Relaxed point defects in Te2Sb2O12Na2FH (Imm2)

Each is one defect in a periodic cell, named by the atoms that it adds and removes. Nearby atoms may have rearranged, and its site needn't be the most stable one. Unless it was free, the lattice is the bulk crystal's, which may come from another functional.

H in place of one Sb atom (F4H5Na8O48Sb7Te8, charge -4), loosely relaxed in r2SCAN:
80
Lattice="-7.1696 7.2586 0 -7.1696 -7.2586 0 -7.1696 0 10.117" pbc="T T T"
Te -7.132 -5.419 0.017
Te -7.182 -1.793 0.004
Te -7.177 1.809 0.008
Te -7.137 5.435 0.023
O -14.218 0.008 0.787
O -7.315 0.002 0.89
O -12.857 -2.225 1.197
O -12.855 2.23 1.194
O -8.467 -5.138 1.333
O -8.561 -2.238 1.266
O -5.769 -2.161 1.272
O -8.57 2.246 1.258
O -5.791 2.163 1.315
O -8.467 5.158 1.348
O -10.712 -3.717 1.706
O -10.71 3.725 1.707
H -14.255 0.01 2.319
H -7.252 0.004 2.27
Sb -12.501 -3.652 2.528
Sb -12.504 3.66 2.518
Sb -8.941 -3.671 2.553
Sb -8.941 3.678 2.553
O -7.134 -3.631 3.342
F -14.251 0.005 3.312
F -7.195 0.004 3.311
O -7.135 3.652 3.354
O -12.054 -2.204 3.727
O -12.067 2.219 3.734
O -9.329 -5.109 3.849
O -9.35 -2.281 3.871
O -4.951 -2.195 3.856
O -4.945 2.22 3.884
O -9.357 2.281 3.863
O -9.334 5.102 3.868
O -10.603 -0.001 4.28
O -3.593 0.003 4.38
Na -7.216 -1.654 4.881
Na -7.215 1.665 4.879
Na -14.124 -1.643 5.002
Te -10.715 -5.467 5.089
Te -10.75 -1.764 5.086
Na -14.113 1.606 5.068
Te -10.755 1.765 5.083
Te -10.739 5.47 5.088
O -10.669 -3.686 5.826
O -10.721 3.685 5.816
O -12.121 -1.503 6.223
O -9.244 -1.445 6.237
O -12.113 1.468 6.223
O -9.243 1.465 6.234
O -12.146 -5.822 6.301
O -16.549 -1.425 6.341
O -16.489 1.396 6.311
O -12.187 5.835 6.279
O -14.374 -0.06 6.797
O -7.17 0.016 6.812
H -10.752 -3.657 7.266
H -10.773 3.663 7.26
H -13.642 -0.252 7.44
Sb -9.012 0.011 7.593
Sb -5.392 0.003 7.593
Sb -16.108 -0.009 7.66
F -10.773 -3.666 8.281
F -10.777 3.679 8.274
O -17.946 0.006 8.363
O -10.664 0.007 8.399
O -12.9 -5.832 8.913
O -8.478 -1.41 8.923
O -13.149 -1.338 8.869
O -13.117 1.386 8.899
O -8.474 1.439 8.913
O -12.904 5.839 8.913
O -15.879 -1.422 9.008
O -15.861 1.414 8.994
O -14.354 -3.637 9.479
O -14.378 3.657 9.488
Na -11.047 -1.818 9.551
Na -11.021 1.836 9.555
Na -17.916 2.03 9.947
Na -17.933 -2.023 9.952

H in place of one Sb atom (F4H5Na8O48Sb7Te8, charge -3, atomic moments summing to 0.8 μB), loosely relaxed in r2SCAN:
80
Lattice="-7.1696 7.2586 0 -7.1696 -7.2586 0 -7.1696 0 10.117" pbc="T T T"
Te -7.163 -5.431 0.008
Te -7.177 -1.806 0.01
Te -7.17 1.818 0.009
Te -7.173 5.443 0.01
O -14.263 0.006 0.779
O -7.291 0.003 0.868
O -12.896 -2.207 1.197
O -12.891 2.207 1.202
O -8.515 -5.136 1.305
O -8.559 -2.234 1.265
O -5.779 -2.191 1.282
O -8.565 2.244 1.253
O -5.796 2.19 1.313
O -8.518 5.154 1.316
O -10.724 -3.681 1.714
O -10.725 3.681 1.718
H -14.27 0.008 2.336
H -7.244 0.004 2.26
Sb -12.51 -3.628 2.535
Sb -12.513 3.633 2.531
Sb -8.947 3.675 2.548
Sb -8.949 -3.67 2.552
O -7.142 -3.651 3.346
F -14.253 0.007 3.324
F -7.193 0.002 3.295
O -7.143 3.666 3.35
O -12.075 -2.188 3.768
O -12.087 2.2 3.786
O -9.323 -5.104 3.851
O -12.11 -5.025 3.881
O -9.351 -2.268 3.874
O -4.946 -2.217 3.865
O -9.354 2.266 3.862
O -9.327 5.096 3.865
O -10.6 0 4.302
O -3.592 0.001 4.377
Na -7.17 1.673 4.846
Na -7.174 -1.665 4.853
Na -14.131 -1.633 5.015
Te -10.712 -5.465 5.082
Te -10.742 -1.767 5.086
Na -14.11 1.613 5.087
Te -10.737 1.767 5.082
Te -10.729 5.466 5.082
O -10.664 -3.674 5.817
O -10.702 3.669 5.81
O -9.237 -1.442 6.247
O -9.225 1.462 6.238
O -12.134 -5.818 6.3
O -12.054 -1.462 6.293
O -16.543 -1.426 6.34
O -16.501 1.402 6.317
O -12.03 1.433 6.307
O -12.163 5.825 6.286
O -14.36 -0.04 6.784
O -7.132 0.012 6.772
H -10.743 -3.67 7.254
H -10.759 3.668 7.253
H -13.613 -0.197 7.407
Sb -8.938 0.013 7.535
Sb -19.704 0.001 7.588
Sb -16.105 -0.009 7.647
F -10.758 -3.69 8.269
F -10.765 3.695 8.266
O -17.938 0.001 8.391
O -10.692 0.019 8.371
O -12.948 -5.839 8.894
O -13.119 -1.36 8.887
O -8.562 -1.369 8.922
O -13.089 1.404 8.909
O -8.55 1.394 8.918
O -12.957 5.843 8.891
O -15.849 -1.416 8.995
O -15.832 1.407 8.983
O -14.387 -3.657 9.464
O -14.41 3.673 9.464
Na -11.046 -1.903 9.594
Na -11.015 1.924 9.623
Na -17.937 -1.997 9.94
Na -17.921 1.994 9.939

Te in place of one F atom (F3H4Na8O48Sb8Te9, charge +3), relaxed in r2SCAN:
80
Lattice="-7.1696 7.2586 0 -7.1696 -7.2586 0 -7.1696 0 10.117" pbc="T T T"
O -14.267 0.001 0.772
O -7.16 0 0.779
O -12.945 -2.173 1.226
O -8.591 -2.175 1.207
O -5.793 -2.219 1.225
O -12.945 2.174 1.224
O -8.591 2.176 1.205
O -5.793 2.22 1.224
O -8.524 -5.116 1.294
O -8.524 5.12 1.299
H -13.516 0 1.399
O -10.758 -3.638 1.728
O -10.758 3.639 1.727
H -7.17 0 2.37
Sb -12.552 -3.622 2.531
Sb -8.965 -3.581 2.498
Sb -12.552 3.622 2.531
Sb -8.965 3.58 2.498
Te -2.02 -0.004 2.829
O -7.19 -3.654 3.329
F -7.181 -0.001 3.345
O -7.19 3.652 3.329
O -9.451 -5.169 3.718
O -9.452 5.167 3.719
O -12.156 -2.207 3.85
O -12.156 2.203 3.847
O -9.359 -2.277 3.892
O -4.99 -2.211 3.856
O -4.99 2.208 3.854
O -9.359 2.273 3.89
O -10.731 -0.001 4.318
O -3.488 -0.001 4.361
Na -7.207 -1.652 4.91
Na -7.206 1.651 4.91
Te -10.811 -5.376 5.126
Te -10.761 -1.769 5.058
Te -10.761 1.767 5.057
Te -10.811 5.374 5.127
Na -14.274 -1.898 5.183
Na -14.274 1.896 5.181
O -10.742 -3.605 5.829
O -10.742 3.604 5.829
O -12.205 -5.849 6.27
O -16.53 -1.456 6.258
O -12.161 -1.436 6.291
O -9.364 -1.439 6.3
O -12.162 1.436 6.29
O -9.363 1.439 6.299
O -16.53 1.456 6.259
O -12.204 5.849 6.27
O -14.35 0 6.766
O -7.189 0 6.815
H -10.707 -3.585 7.466
H -10.707 3.583 7.466
Sb -16.133 -0.001 7.575
Sb -12.558 0 7.591
Sb -8.979 0 7.596
Sb -5.408 0 7.606
O -17.939 -0.001 8.338
F -10.719 -3.603 8.433
O -10.762 0 8.388
F -10.719 3.602 8.433
O -12.941 -5.821 8.902
O -15.74 -1.402 8.894
O -12.954 -1.417 8.898
O -15.74 1.401 8.893
O -12.955 1.416 8.898
O -12.941 5.82 8.901
O -8.573 -1.382 8.969
O -8.572 1.38 8.969
O -14.395 -3.581 9.376
O -14.398 3.581 9.378
Na -17.885 -1.95 9.942
Na -17.885 1.949 9.942
Na -10.819 -1.918 9.966
Na -10.818 1.918 9.967
Te -14.331 -5.321 10.062
Te -14.346 -1.79 10.111
Te -14.346 1.789 10.111
Te -14.331 5.321 10.063

Te in place of one F atom (F3H4Na8O48Sb8Te9, charge +5), loosely relaxed in r2SCAN:
80
Lattice="-7.1696 7.2586 0 -7.1696 -7.2586 0 -7.1696 0 10.117" pbc="T T T"
O -14.28 0.001 0.781
O -7.094 0.001 0.77
O -5.754 -2.224 1.234
O -12.94 -2.147 1.219
O -8.549 -2.126 1.242
O -12.939 2.15 1.217
O -8.55 2.128 1.239
O -5.755 2.225 1.234
O -8.556 -5.14 1.257
O -8.556 5.144 1.262
H -13.51 0.001 1.381
O -10.719 -3.67 1.739
O -10.719 3.674 1.74
Sb -8.907 -3.592 2.437
H -7.173 -0.001 2.367
Sb -8.907 3.591 2.437
Sb -12.529 -3.575 2.506
Sb -12.529 3.575 2.507
Te -2.662 -0.003 2.813
O -7.166 -3.707 3.323
F -7.176 -0.002 3.342
O -7.166 3.705 3.323
O -9.409 -5.507 3.646
O -9.412 5.5 3.648
O -12.081 -5.006 3.832
O -12.123 -2.178 3.832
O -12.121 2.174 3.83
O -12.084 5.002 3.837
O -9.34 -2.49 3.976
O -9.339 2.48 3.971
O -10.601 -0.002 4.253
O -3.823 -0.002 4.347
Na -7.235 -1.644 4.912
Na -7.235 1.64 4.911
Te -10.736 -1.751 5.041
Te -10.735 1.748 5.04
Te -10.866 -5.325 5.221
Te -10.866 5.324 5.222
Na -14.205 -2.011 5.321
Na -14.205 2.008 5.317
O -10.788 -3.58 5.892
O -10.78 3.579 5.89
O -16.543 -1.41 6.215
O -16.543 1.413 6.217
O -12.271 -5.832 6.292
O -12.137 -1.403 6.262
O -9.347 -1.439 6.28
O -12.137 1.405 6.262
O -9.346 1.439 6.28
O -12.27 5.829 6.295
O -14.354 0.001 6.767
O -7.194 -0.001 6.812
H -10.709 -3.613 7.495
H -10.705 3.612 7.493
Sb -16.119 0 7.61
Sb -12.549 0.001 7.589
Sb -8.976 -0.001 7.589
Sb -5.435 0 7.633
O -17.941 0.001 8.304
O -10.756 -0.001 8.385
F -10.698 -3.715 8.455
F -10.697 3.714 8.453
O -12.93 -5.818 8.91
O -15.731 -1.407 8.907
O -12.942 -1.439 8.871
O -8.569 -1.39 8.944
O -15.73 1.408 8.906
O -12.941 1.438 8.873
O -8.568 1.387 8.944
O -12.93 5.817 8.911
O -14.402 -3.582 9.407
O -14.402 3.583 9.408
Na -10.815 -2.019 9.834
Na -10.814 2.019 9.833
Na -17.876 -1.888 9.979
Na -17.876 1.888 9.979
Te -14.334 -5.337 10.052
Te -14.315 -1.788 10.11
Te -14.315 1.789 10.11
Te -14.335 5.338 10.054

Te in place of one F atom (F3H4Na8O48Sb8Te9, charge +4, atomic moments summing to 0.6 μB), loosely relaxed in r2SCAN:
80
Lattice="-7.1696 7.2586 0 -7.1696 -7.2586 0 -7.1696 0 10.117" pbc="T T T"
O -14.25 0.001 0.782
O -7.156 0 0.769
O -12.949 -2.169 1.225
O -8.591 -2.168 1.206
O -5.789 -2.217 1.226
O -12.949 2.171 1.223
O -8.592 2.169 1.204
O -5.79 2.218 1.225
O -8.538 -5.148 1.299
O -8.538 5.153 1.304
H -13.457 0.001 1.355
O -10.753 -3.657 1.733
O -10.753 3.659 1.733
H -7.175 -0.001 2.355
Sb -12.553 -3.612 2.523
Sb -8.953 -3.585 2.477
Sb -12.554 3.612 2.522
Sb -8.953 3.584 2.476
Te -2.119 -0.005 2.905
O -7.19 -3.661 3.329
F -7.178 -0.001 3.33
O -7.19 3.66 3.329
O -9.441 -5.246 3.695
O -9.443 5.243 3.697
O -4.973 -2.216 3.848
O -4.972 2.213 3.846
O -9.36 -2.326 3.903
O -12.161 -2.215 3.861
O -12.161 2.212 3.859
O -9.36 2.321 3.9
O -10.715 -0.001 4.285
O -3.528 -0.002 4.322
Na -7.225 -1.631 4.896
Na -7.224 1.628 4.894
Te -10.757 -1.758 5.047
Te -10.757 1.756 5.046
Te -10.829 -5.343 5.151
Te -10.83 5.342 5.153
Na -14.225 -2.063 5.354
Na -14.226 2.06 5.35
O -10.736 -3.593 5.845
O -10.736 3.592 5.845
O -16.533 -1.435 6.23
O -16.533 1.435 6.231
O -12.22 -5.855 6.263
O -12.145 -1.432 6.293
O -9.358 -1.432 6.284
O -12.145 1.432 6.293
O -9.357 1.432 6.283
O -12.22 5.854 6.265
O -14.353 0 6.76
O -7.19 0 6.816
H -10.693 -3.596 7.469
H -10.692 3.594 7.47
Sb -16.131 0 7.583
Sb -12.557 0 7.591
Sb -8.981 0 7.593
Sb -5.416 0 7.616
O -17.94 0 8.325
F -10.711 -3.648 8.433
O -10.763 0 8.389
F -10.711 3.646 8.433
O -12.94 -5.818 8.903
O -15.741 -1.409 8.887
O -12.96 -1.427 8.884
O -15.739 1.408 8.886
O -12.96 1.427 8.885
O -12.94 5.817 8.902
O -8.578 -1.381 8.967
O -8.577 1.379 8.967
O -14.408 -3.586 9.386
O -14.411 3.586 9.388
Na -10.841 -1.968 9.891
Na -10.838 1.967 9.893
Na -17.882 -1.928 9.954
Na -17.882 1.928 9.953
Te -14.335 -5.328 10.061
Te -14.345 -1.791 10.109
Te -14.344 1.791 10.108
Te -14.335 5.33 10.061

Te in place of one O atom (F4H4Na8O47Sb8Te9, charge +2), loosely relaxed in r2SCAN:
80
Lattice="-7.1696 7.2586 0 -7.1696 -7.2586 0 -7.1696 0 10.117" pbc="T T T"
Te -7.197 5.481 0.004
Te -7.072 -5.319 0.089
O -7.164 0.012 0.711
O -14.275 -0.032 0.865
O -8.703 -5.044 1.196
O -8.548 -2.153 1.214
O -5.743 -2.183 1.182
O -5.746 2.116 1.223
O -8.558 2.19 1.174
O -8.631 5.062 1.204
O -13 -2.116 1.417
O -10.812 3.52 1.632
O -10.812 -3.555 1.69
H -7.185 0.013 2.32
Sb -9.003 -3.611 2.461
Sb -5.373 -3.547 2.524
Sb -5.394 3.506 2.51
Sb -8.993 3.601 2.473
Te -12.258 -0.381 2.579
H -15.208 0.016 2.589
O -7.173 -3.755 3.229
F -7.173 0.018 3.296
O -7.184 3.654 3.296
F -15.2 0.015 3.543
O -11.999 -2.154 3.719
O -12.094 2.123 3.672
O -9.463 -4.985 3.797
O -9.351 2.18 3.795
O -9.483 4.991 3.771
O -9.287 -2.209 3.854
O -5.054 -2.222 3.885
O -5.042 2.258 3.934
O -10.8 -0.026 4.29
O -3.664 0.005 4.326
Na -14.402 1.711 4.931
Na -7.174 1.674 4.924
Na -14.47 -1.749 4.996
Na -7.129 -1.613 4.953
Te -10.731 1.856 5.037
Te -10.751 -5.476 5.059
Te -10.626 -1.84 5.135
Te -10.781 5.485 5.051
O -10.742 -3.62 5.822
O -10.8 3.638 5.779
O -16.499 -1.428 6.22
O -12.091 -1.426 6.25
O -16.463 1.437 6.218
O -12.163 1.438 6.195
O -9.329 1.438 6.234
O -12.096 -5.783 6.34
O -9.246 -1.365 6.286
O -12.141 5.838 6.324
O -14.292 -0.022 6.725
O -7.114 0.059 6.805
H -10.776 -3.606 7.408
H -10.777 3.633 7.388
Sb -16.079 0.014 7.529
Sb -19.677 0.037 7.64
Sb -12.517 0.028 7.557
Sb -8.882 0.082 7.622
O -17.851 0 8.342
O -10.707 0.077 8.324
F -10.734 -3.568 8.38
F -10.73 3.623 8.358
O -15.709 -1.378 8.848
O -15.661 1.48 8.802
O -12.91 1.468 8.847
O -12.899 -1.358 8.885
O -8.555 -1.395 8.885
O -12.804 -5.835 8.989
O -8.423 1.435 8.951
O -12.905 5.877 8.984
O -14.339 -3.548 9.34
O -14.205 3.677 9.513
Na -17.748 1.957 9.803
Na -17.818 -1.93 9.865
Na -10.761 -1.897 9.925
Na -10.683 1.962 9.928
Te -14.332 -1.797 10.059
Te -14.309 1.827 10.068

Te in place of one O atom (F4H4Na8O47Sb8Te9, charge +4), loosely relaxed in r2SCAN:
80
Lattice="-7.1696 7.2586 0 -7.1696 -7.2586 0 -7.1696 0 10.117" pbc="T T T"
O -7.2 0.057 0.733
O -14.389 0.02 0.899
O -8.723 -5.013 1.142
O -8.581 2.251 1.144
O -5.781 -2.166 1.181
O -8.566 -2.149 1.217
O -5.762 2.154 1.192
O -8.65 5.101 1.202
O -13.046 -2.038 1.446
H -15.205 0.093 1.435
O -10.841 3.534 1.643
O -10.845 -3.472 1.716
H -7.189 0.035 2.349
Sb -9.03 -3.625 2.453
Sb -5.418 -3.554 2.49
Sb -5.443 3.543 2.478
Sb -9.011 3.64 2.47
Te -12.209 -0.289 2.825
O -7.199 -3.762 3.235
F -7.184 0.01 3.322
O -7.213 3.649 3.304
O -12.132 1.974 3.574
O -12.077 -2.053 3.734
F -13.835 -0.132 3.743
O -9.44 -5.04 3.771
O -9.42 2.185 3.755
O -9.459 5.03 3.791
O -12.206 -4.923 3.923
O -5.057 -2.311 3.914
O -9.354 -2.218 3.851
O -10.852 -0.04 4.275
O -3.691 -0.001 4.267
Na -7.158 1.651 4.898
Te -10.767 -5.499 5.02
Na -7.134 -1.619 4.95
Te -10.795 5.512 5.049
Na -14.447 1.83 5.076
Te -10.742 1.903 5.056
Te -10.62 -1.9 5.205
Na -14.478 -1.968 5.251
O -10.745 -3.659 5.84
O -10.809 3.657 5.778
O -12.192 1.436 6.149
O -16.535 -1.418 6.242
O -16.491 1.426 6.194
O -9.332 1.414 6.18
O -12.123 -5.789 6.29
O -12.087 -1.426 6.272
O -9.231 -1.36 6.289
O -12.158 5.847 6.324
O -14.306 -0.023 6.741
O -7.126 0.065 6.813
H -10.824 -3.611 7.44
H -10.813 3.63 7.391
Sb -16.103 0.038 7.531
Sb -12.515 -7.193 7.626
Sb -12.532 0.057 7.566
Sb -8.892 0.109 7.62
O -17.876 0.035 8.349
O -10.714 0.116 8.306
F -10.787 -3.502 8.401
F -10.764 3.592 8.355
O -15.674 1.52 8.778
O -12.926 1.502 8.835
O -15.744 -1.32 8.877
O -12.909 -1.299 8.917
O -8.57 -1.345 8.912
O -8.43 1.507 8.901
O -12.818 -5.794 8.98
O -12.921 5.986 9.068
O -14.373 -3.444 9.238
O -14.196 3.692 9.463
Na -17.815 -1.977 9.771
Na -17.737 2.033 9.752
Na -10.798 -1.847 9.936
Na -10.741 1.965 9.928
Te -14.257 -5.144 10.101
Te -14.358 -1.727 10.07
Te -14.332 1.849 10.052
Te -14.383 5.447 10.113

Te in place of one O atom (F4H4Na8O47Sb8Te9, charge +6), loosely relaxed in r2SCAN:
80
Lattice="-7.1696 7.2586 0 -7.1696 -7.2586 0 -7.1696 0 10.117" pbc="T T T"
Te -7.135 -1.626 0.107
O -6.479 -3.78 0.249
O -7.355 0.152 0.747
O -8.836 -5.054 0.946
O -8.669 2.348 1.043
O -14.115 0.446 1.119
O -5.846 2.316 1.065
O -8.592 -2.206 1.192
O -8.617 5.167 1.157
O -13.072 -2.032 1.384
O -5.836 -1.739 1.507
O -10.902 3.641 1.557
O -10.859 -3.53 1.689
H -14.884 0.444 1.728
Sb -9.054 -3.694 2.426
Sb -5.449 -3.422 2.41
H -7.278 0.107 2.449
Sb -9.041 3.68 2.43
Sb -5.463 3.564 2.491
Te -12.123 -0.188 2.82
O -7.183 -3.981 3.033
O -7.243 3.664 3.275
F -7.278 0.057 3.408
O -12.121 1.923 3.462
O -9.448 -5.139 3.704
O -12.037 -2.06 3.693
F -13.768 -0.144 3.727
O -9.475 2.207 3.661
O -9.518 5.065 3.727
O -12.22 -4.941 3.916
O -9.299 -2.297 3.861
O -12.293 4.807 4.024
O -10.799 -0.062 4.268
O -3.802 -0.054 4.275
Na -7.162 1.711 4.913
Te -10.777 -5.554 5.009
Na -7.137 -1.611 4.999
Te -10.769 1.893 4.989
Na -14.441 1.78 5.087
Te -10.816 5.462 5.051
Na -14.468 -1.961 5.179
Te -10.613 -1.965 5.18
O -10.693 -3.724 5.828
O -10.76 3.611 5.774
O -9.313 1.35 6.019
O -16.496 1.295 6.148
O -12.185 1.378 6.114
O -16.538 -1.509 6.239
O -12.112 -5.809 6.341
O -12.075 -1.493 6.264
O -9.248 -1.456 6.346
O -12.163 5.768 6.346
O -14.309 -0.113 6.745
O -7.133 0.013 6.805
H -10.886 3.602 7.391
H -10.625 -3.57 7.467
Sb -16.11 -0.08 7.53
Sb -12.54 -0.016 7.546
Sb -8.939 0.138 7.496
Sb -19.68 -0.014 7.598
O -10.718 0.107 8.293
F -10.564 -3.379 8.411
O -17.884 -0.044 8.382
F -10.896 3.588 8.356
O -8.502 1.869 8.466
O -15.75 1.437 8.738
O -15.604 -1.539 8.847
O -12.995 1.424 8.816
O -12.954 -5.918 9.047
O -12.874 -1.387 8.996
O -12.884 5.881 9.021
O -8.378 -0.707 9.225
O -14.425 3.7 9.221
Na -17.812 2.077 9.692
Na -17.778 -2.022 9.791
Te -14.529 -5.387 9.919
Na -10.957 1.981 9.909
Na -10.742 -1.729 10.014
Te -14.42 1.884 9.976
Te -14.34 5.363 10.06

Te in place of one O atom (F4H4Na8O47Sb8Te9, charge -2), loosely relaxed in r2SCAN:
80
Lattice="-7.1696 7.2586 0 -7.1696 -7.2586 0 -7.1696 0 10.117" pbc="T T T"
O -7.174 0.002 0.729
O -8.586 -2.152 1.238
O -5.764 -2.165 1.189
O -8.592 2.151 1.236
O -5.767 2.178 1.185
O -12.824 2.261 1.238
O -8.591 -5.04 1.29
O -12.805 -2.213 1.253
O -8.617 5.036 1.277
Te -12.492 -0.02 1.617
O -10.751 -3.681 1.718
O -10.754 3.663 1.725
H -7.192 0.002 2.202
Sb -8.969 -3.617 2.514
Sb -5.362 -3.569 2.514
Sb -8.972 3.618 2.511
Sb -5.36 3.582 2.509
H -13.894 0.002 3.162
F -7.187 0.004 3.207
O -7.158 -3.515 3.321
O -7.161 3.526 3.305
O -4.905 -2.128 3.749
O -9.449 -2.18 3.781
O -4.912 2.141 3.757
O -9.431 2.186 3.797
O -9.296 -4.962 3.931
O -12.221 -2.278 3.885
O -12.208 2.262 3.858
O -9.292 4.963 3.932
F -14.477 0.002 3.983
O -3.408 0.002 4.32
O -10.871 0.002 4.369
Na -7.181 -1.604 4.824
Na -7.178 1.617 4.823
Te -10.728 -5.472 5.034
Te -10.812 -1.804 5.041
Te -10.812 1.81 5.04
Te -10.727 5.478 5.029
Na -14.381 -1.878 5.132
Na -14.385 1.88 5.134
O -10.806 -3.633 5.804
O -10.829 3.643 5.797
O -12.187 5.893 6.133
O -12.182 -5.871 6.153
O -9.388 -1.417 6.197
O -9.403 1.439 6.225
O -16.552 -1.475 6.339
O -12.209 -1.457 6.293
O -16.546 1.472 6.337
O -12.221 1.46 6.284
O -7.23 0.006 6.696
O -14.389 -0.005 6.792
H -10.812 -3.627 7.305
H -10.815 3.623 7.3
Sb -9.019 -0.002 7.531
Sb -5.427 -0.002 7.521
Sb -16.166 0 7.591
Sb -12.605 0.003 7.566
F -10.807 -3.618 8.299
O -17.953 0 8.317
O -10.834 0.008 8.325
F -10.797 3.603 8.293
O -12.946 -5.719 8.634
O -12.949 5.705 8.615
O -8.75 -1.52 8.717
O -8.723 1.461 8.765
O -15.772 -1.418 8.898
O -13 -1.427 8.864
O -15.772 1.417 8.899
O -13.004 1.429 8.864
O -14.384 -3.637 9.436
O -14.377 3.634 9.435
Na -17.976 -1.977 9.81
Na -17.965 1.969 9.827
Na -10.806 -1.975 9.902
Na -10.796 1.966 9.903
Te -14.391 -5.505 10.022
Te -14.431 5.506 9.986
Te -14.371 -1.844 10.102
Te -14.374 1.843 10.104

Te in place of one O atom (F4H4Na8O47Sb8Te9, charge +5, atomic moments summing to 0.8 μB), loosely relaxed in r2SCAN:
80
Lattice="-7.1696 7.2586 0 -7.1696 -7.2586 0 -7.1696 0 10.117" pbc="T T T"
O -7.182 0.053 0.759
O -14.385 0.059 0.862
O -8.719 -5.03 1.131
O -5.766 -2.273 1.122
O -8.567 2.271 1.148
O -8.555 -2.166 1.219
O -5.742 2.143 1.181
O -8.611 5.122 1.231
H -15.169 0.111 1.449
O -13.023 -2.023 1.464
O -10.822 -3.5 1.709
O -10.824 3.58 1.673
H -7.205 0.04 2.386
Sb -9.011 -3.618 2.471
Sb -5.42 3.505 2.484
Sb -8.986 3.645 2.492
Sb -5.346 -3.452 2.595
Te -12.217 -0.387 2.747
O -7.153 -3.825 3.152
O -7.182 3.652 3.307
F -7.194 0.006 3.356
O -12.119 2.072 3.595
O -12.054 -2.093 3.71
F -13.818 -0.155 3.689
O -9.409 -5.033 3.779
O -9.332 -2.207 3.846
O -9.395 2.185 3.758
O -9.456 5.03 3.814
O -12.186 -4.97 3.912
O -5.079 -2.168 3.961
O -10.88 -0.047 4.24
O -3.626 0.005 4.31
Na -7.159 1.67 4.916
Te -10.748 -5.49 5.034
Na -7.127 -1.578 5.029
Te -10.753 1.897 5.027
Na -14.422 1.798 5.063
Te -10.763 5.521 5.096
Te -10.622 -1.894 5.182
Na -14.455 -1.969 5.282
O -10.762 -3.652 5.818
O -10.825 3.652 5.766
O -12.188 1.428 6.141
O -9.349 1.36 6.139
O -12.095 -1.432 6.244
O -16.482 1.452 6.218
O -12.124 -5.786 6.299
O -16.517 -1.43 6.296
O -9.22 -1.419 6.285
O -12.129 5.843 6.374
O -14.318 -0.022 6.74
O -7.131 0.072 6.848
H -10.823 -3.608 7.435
H -10.861 3.614 7.387
Sb -12.547 0.047 7.547
Sb -19.677 0.067 7.629
Sb -16.106 0.058 7.551
Sb -8.937 0.058 7.571
O -10.74 0.059 8.29
F -10.786 -3.503 8.394
O -17.885 0.084 8.382
F -10.807 3.582 8.351
O -15.675 1.535 8.794
O -12.934 1.482 8.834
O -8.578 1.539 8.795
O -15.757 -1.302 8.904
O -12.93 -1.316 8.906
O -8.576 -1.325 8.927
O -12.869 -5.752 8.991
O -12.91 6.013 9.091
O -14.409 -3.44 9.212
O -14.159 3.698 9.473
Na -17.816 -1.993 9.755
Na -17.728 2.061 9.778
Na -10.807 -1.853 9.928
Na -10.829 1.941 9.904
Te -14.415 -5.175 9.954
Te -14.359 -1.713 10.079
Te -14.326 1.846 10.056
Te -14.382 5.448 10.104

Te in place of one O atom (F4H4Na8O47Sb8Te9, charge -1, atomic moments summing to 0.7 μB), loosely relaxed in r2SCAN:
80
Lattice="-7.1696 7.2586 0 -7.1696 -7.2586 0 -7.1696 0 10.117" pbc="T T T"
O -7.172 -0.003 0.718
O -8.584 -2.17 1.216
O -5.761 -2.182 1.176
O -8.581 2.161 1.227
O -5.763 2.188 1.187
O -8.62 5.038 1.249
O -8.605 -5.056 1.271
O -12.853 -2.182 1.258
O -12.84 2.234 1.254
O -10.756 -3.655 1.704
Te -12.525 -0.026 1.742
O -10.756 3.649 1.719
H -7.191 0 2.216
Sb -8.974 -3.62 2.506
Sb -5.36 -3.568 2.518
Sb -8.971 3.625 2.506
Sb -5.362 3.59 2.511
H -14.088 0.004 3.181
F -7.185 0.007 3.215
O -7.164 -3.541 3.305
O -7.162 3.563 3.302
O -12.196 -2.219 3.83
O -9.434 -2.174 3.765
O -4.927 -2.132 3.762
O -12.189 2.241 3.836
O -9.413 2.196 3.806
O -4.935 2.168 3.783
O -9.314 -4.962 3.915
O -9.316 4.981 3.908
F -14.652 0.009 3.988
O -10.852 0.012 4.339
O -3.447 0.012 4.319
Na -7.184 -1.608 4.824
Na -7.178 1.627 4.829
Te -10.734 -5.463 5.036
Te -10.796 -1.795 5.021
Te -10.797 1.812 5.04
Te -10.735 5.486 5.027
Na -14.384 -1.883 5.145
Na -14.383 1.895 5.149
O -10.812 -3.618 5.783
O -10.83 3.644 5.784
O -12.187 5.887 6.148
O -12.17 -5.849 6.191
O -9.364 -1.404 6.168
O -9.396 1.444 6.242
O -16.553 -1.468 6.327
O -12.191 -1.445 6.271
O -16.544 1.479 6.328
O -12.207 1.457 6.275
O -7.215 0.01 6.723
O -14.376 0 6.787
H -10.828 -3.614 7.308
H -10.801 3.612 7.309
Sb -9.013 -0.017 7.525
Sb -5.408 -0.005 7.529
Sb -16.157 0.003 7.58
Sb -12.59 0.001 7.559
F -10.821 -3.612 8.296
O -17.94 0.001 8.332
O -10.816 -0.007 8.325
F -10.768 3.58 8.296
O -12.934 -5.754 8.7
O -8.736 -1.561 8.69
O -12.922 5.716 8.663
O -12.993 -1.439 8.848
O -8.694 1.415 8.807
O -15.755 -1.428 8.878
O -15.755 1.422 8.888
O -12.984 1.421 8.868
O -14.371 -3.656 9.43
O -14.345 3.632 9.424
Na -17.935 -1.996 9.805
Na -17.927 1.982 9.825
Na -10.803 -1.972 9.906
Na -10.786 1.943 9.921
Te -14.385 -5.493 10.042
Te -14.442 5.48 9.969
Te -14.362 -1.848 10.09
Te -14.361 1.839 10.099
